Relaxed point defects in AgGaTeS (Cc)

Each is one defect in a periodic cell, named by the atoms that it adds and removes. Nearby atoms may have rearranged, and its site needn't be the most stable one. Unless it was free, the lattice is the bulk crystal's, which may come from another functional.

Mg in place of one Ga atom (Ag24Ga23MgS24Te24, charge -1), relaxed in r2SCAN+rVV10:
96
Lattice="0.4638 -8.545 11.1396 0.4638 8.545 11.1396 -13.0097 0 -5.5809" pbc="T T T"
Ga -10.476 -0.926 -2.799
S -10.63 0.868 -1.364
Ga -12.528 0.895 -0.022
Ga -4.001 0.992 0.006
Ag -8.548 1.33 0.003
Te -8.132 -1.107 1.359
S -12.621 -0.904 1.426
S -4.123 -0.877 1.387
Te -12.439 3.122 1.356
S -8.398 3.402 1.416
Ga -10.202 -5.207 2.768
Ag -2.056 -1.3 2.815
Ag -10.516 -1.239 2.764
Ga -5.945 -0.931 2.788
Ag -6.317 2.961 2.799
Ga -10.26 3.325 2.771
S -10.322 -3.346 4.12
S -1.868 -3.394 4.205
Te -5.9 -3.146 4.157
S -6.113 0.879 4.223
Te -10.18 1.138 4.18
Te -1.642 1.088 4.151
S -10.398 5.146 4.192
Ga -12.143 -3.342 5.528
Ga -3.716 -3.313 5.587
Ag -8.275 -2.977 5.583
Ag 0.215 -2.975 5.587
Ga -7.975 0.946 5.578
Ag -3.98 1.316 5.587
Ga -12.253 5.236 5.561
Ga -3.704 5.295 5.609
Ag -8.298 5.571 5.561
Te -7.923 -5.393 6.937
S -12.256 -5.154 6.853
Te -12.209 -1.144 6.948
Te -12.211 7.442 6.934
S -8.171 7.669 6.947
S -3.873 -5.157 6.975
Te -3.678 -1.12 6.978
S -8.166 -0.883 6.983
Te -7.939 3.155 6.957
S -12.413 3.399 6.965
S -3.898 3.426 6.976
Ga -5.731 -5.229 8.349
Ga -5.733 3.336 8.35
Ag -10.297 -5.591 8.371
Ag -1.798 -5.535 8.4
Ag -6.085 -1.295 8.371
Ga -10.026 -0.956 8.359
Ga -1.469 -0.96 8.367
Ag -10.33 2.972 8.366
Ag -1.812 2.966 8.35
Ag -6.134 7.233 8.385
Te -5.721 -7.432 9.713
S -5.917 -3.394 9.746
Te -9.968 -3.159 9.746
Te -5.677 1.131 9.731
Te -9.945 5.405 9.719
Te -1.429 5.399 9.716
S -1.667 -7.644 9.776
Te -1.394 -3.139 9.779
S -10.164 0.879 9.768
S -1.633 0.885 9.764
S -5.897 5.15 9.77
Ag 0.435 -7.248 11.106
Ga -7.756 -3.328 11.135
Ga -3.48 0.94 11.141
Ag -8.067 1.289 11.136
Ga -7.751 5.227 11.133
Ag -3.799 5.577 11.143
Ag -3.82 -3.044 11.17
Ga -12.012 0.966 11.151
Ag 0.442 1.277 11.183
Te -3.489 -5.419 12.549
Te -7.693 -1.118 12.513
S -3.658 -0.901 12.524
Te -11.954 3.166 12.528
Te -3.434 3.15 12.517
S -7.898 3.388 12.519
S -12.182 -0.833 12.585
Mg -1.135 -5.102 13.92
Ag -10.076 -1.319 13.929
Ag -1.602 -1.305 13.944
Ga -5.496 -0.954 13.926
Ag -5.822 2.986 13.931
Ga -1.245 3.331 13.937
Te -5.438 -3.146 15.317
S -5.647 0.888 15.321
Te -9.691 1.126 15.269
Te -1.182 1.119 15.3
S -1.399 -3.272 15.462
Ga -7.509 0.957 16.688
Ag -3.557 1.296 16.711
Ag 0.699 -2.951 16.807
Te -3.262 -1.072 18.158
Ga -1.044 -0.914 19.514

Mg in place of one Ga atom (Ag24Ga23MgS24Te24, charge +1, atomic moments summing to 1.4 μB), relaxed in r2SCAN+rVV10:
96
Lattice="0.4638 -8.545 11.1396 0.4638 8.545 11.1396 -13.0097 0 -5.5809" pbc="T T T"
Ga -10.471 -0.929 -2.786
S -10.629 0.883 -1.362
Ga -12.504 0.882 0.002
Ga -3.992 0.973 0.013
Ag -8.539 1.32 -0.005
Te -8.132 -1.101 1.352
S -12.629 -0.926 1.432
S -4.116 -0.882 1.399
Te -12.444 3.125 1.361
S -8.395 3.389 1.42
Ag -10.509 -1.256 2.75
Ga -10.202 -5.207 2.767
Ag -2.035 -1.29 2.797
Ga -5.953 -0.94 2.792
Ag -6.306 2.982 2.792
Ga -10.259 3.314 2.784
S -10.318 -3.346 4.122
S -1.859 -3.386 4.187
Te -5.908 -3.157 4.151
S -6.12 0.889 4.203
Te -10.174 1.116 4.171
Te -1.636 1.06 4.16
S -10.398 5.154 4.194
Ag -12.544 -7.253 5.481
Ga -12.135 -3.348 5.533
Ga -3.711 -3.321 5.564
Ag -8.273 -2.975 5.579
Ag 0.222 -2.984 5.573
Ga -7.976 0.942 5.581
Ag -4.001 1.273 5.582
Ga -12.256 5.219 5.57
Ga -3.709 5.275 5.614
Ag -8.293 5.563 5.556
S -12.259 -5.18 6.843
Te -7.926 -5.392 6.942
Te -12.2 -1.145 6.938
Te -12.21 7.461 6.927
S -3.87 -5.155 6.965
Te -3.684 -1.124 6.976
S -8.155 -0.891 6.983
Te -7.933 3.156 6.952
S -12.407 3.388 6.968
S -3.884 3.393 6.96
S -8.168 7.654 6.955
Ga -5.727 -5.218 8.339
Ga -5.727 3.325 8.345
Ag -10.305 -5.576 8.363
Ag -1.795 -5.561 8.362
Ag -6.079 -1.3 8.371
Ga -10.016 -0.952 8.354
Ga -1.473 -0.958 8.382
Ag -10.319 2.97 8.353
Ag -1.808 2.97 8.356
Ag -6.114 7.241 8.369
Te -5.717 -7.435 9.706
Te -9.957 -3.163 9.736
Te -5.678 1.116 9.723
Te -9.942 5.397 9.712
Te -1.427 5.395 9.713
S -1.664 -7.642 9.777
S -5.9 -3.395 9.756
Te -1.39 -3.173 9.757
S -10.159 0.883 9.76
S -1.626 0.887 9.768
S -5.888 5.153 9.756
Ga -7.752 -3.336 11.14
Ag -3.796 -3.013 11.138
Ga -3.48 0.947 11.136
Ga -12.008 0.957 11.139
Ag -8.061 1.29 11.119
Ga -7.743 5.221 11.131
Ag -3.796 5.581 11.135
Ag -12.304 -2.956 11.203
Ag 0.456 1.28 11.165
Te -3.503 -5.393 12.522
Te -7.693 -1.118 12.505
S -3.651 -0.9 12.517
Te -11.955 3.164 12.522
Te -3.44 3.158 12.509
S -7.898 3.379 12.519
S -12.173 -0.85 12.572
Mg -1.125 -5.1 13.924
Ag -10.072 -1.324 13.91
Ag -1.588 -1.306 13.928
Ga -5.494 -0.955 13.918
Ag -5.822 2.97 13.922
Ga -1.246 3.325 13.928
Te -5.444 -3.152 15.311
S -5.648 0.88 15.325
Te -9.674 1.101 15.251
Te -1.183 1.11 15.288
S -1.402 -3.264 15.462
Ga -7.501 0.948 16.703
Ag -3.555 1.312 16.692
Te -3.261 -1.063 18.144
Ga -1.03 -0.921 19.507

Mg in place of one Ga atom (Ag24Ga23MgS24Te24, atomic moments summing to 0.7 μB), relaxed in r2SCAN+rVV10:
96
Lattice="0.4638 -8.545 11.1396 0.4638 8.545 11.1396 -13.0097 0 -5.5809" pbc="T T T"
Ga -10.479 -0.93 -2.794
S -10.634 0.871 -1.36
Ga -12.52 0.882 -0.009
Ga -3.993 0.973 0.014
Ag -8.552 1.32 0.005
Te -8.134 -1.102 1.361
S -12.629 -0.92 1.435
S -4.115 -0.887 1.398
Te -12.437 3.118 1.362
S -8.391 3.39 1.428
Ga -10.203 -5.21 2.763
Ag -10.515 -1.261 2.759
Ag -2.029 -1.287 2.802
Ga -5.946 -0.935 2.791
Ag -6.302 2.965 2.802
Ga -10.258 3.31 2.783
S -10.319 -3.354 4.126
S -1.862 -3.388 4.187
Te -5.905 -3.152 4.152
S -6.117 0.879 4.22
Te -10.175 1.116 4.176
Te -1.657 1.07 4.179
S -10.397 5.144 4.193
Ga -12.139 -3.353 5.536
Ga -3.71 -3.323 5.566
Ag -8.274 -2.976 5.581
Ag 0.215 -2.979 5.576
Ga -7.977 0.938 5.582
Ag -4.007 1.273 5.614
Ga -12.253 5.226 5.567
Ga -3.706 5.275 5.611
Ag -8.3 5.567 5.56
Te -7.923 -5.394 6.944
S -12.26 -5.177 6.856
Te -12.2 -1.148 6.941
Te -12.208 7.451 6.919
S -3.872 -5.156 6.969
Te -3.681 -1.139 6.984
S -8.158 -0.893 6.988
Te -7.934 3.153 6.952
S -12.41 3.393 6.967
S -3.891 3.405 6.977
S -8.168 7.66 6.958
Ga -5.728 -5.226 8.348
Ag -10.301 -5.587 8.373
Ag -1.797 -5.546 8.378
Ag -6.078 -1.31 8.372
Ga -10.021 -0.96 8.357
Ga -1.471 -0.968 8.386
Ag -10.322 2.968 8.354
Ag -1.805 2.967 8.357
Ga -5.731 3.325 8.351
Ag -6.114 7.241 8.372
Te -5.722 -7.436 9.715
Te -9.956 -3.166 9.745
Te -5.681 1.116 9.725
Te -9.945 5.4 9.713
Te -1.428 5.398 9.718
S -1.669 -7.646 9.77
S -5.899 -3.4 9.759
Te -1.393 -3.161 9.777
S -10.163 0.877 9.76
S -1.63 0.88 9.767
S -5.895 5.152 9.76
Ag 0.444 -7.243 11.064
Ga -7.748 -3.341 11.141
Ga -3.483 0.94 11.135
Ga -12.012 0.962 11.138
Ag -8.067 1.287 11.125
Ga -7.748 5.227 11.131
Ag -3.803 5.576 11.139
Ag -12.305 -2.955 11.217
Ag -3.807 -3.034 11.171
Ag 0.449 1.278 11.171
Te -3.493 -5.417 12.537
Te -7.696 -1.126 12.508
S -3.659 -0.898 12.524
Te -11.956 3.164 12.52
Te -3.437 3.151 12.509
S -7.898 3.383 12.517
S -12.174 -0.842 12.577
Mg -1.125 -5.112 13.934
Ag -10.075 -1.324 13.921
Ag -1.598 -1.315 13.929
Ga -5.499 -0.96 13.925
Ag -5.821 2.973 13.923
Ga -1.246 3.326 13.93
Te -5.445 -3.152 15.316
S -5.655 0.88 15.323
Te -9.682 1.111 15.258
Te -1.186 1.111 15.289
S -1.397 -3.271 15.461
Ga -7.507 0.95 16.701
Ag -3.563 1.31 16.695
Te -3.26 -1.07 18.143
Ga -1.035 -0.923 19.506
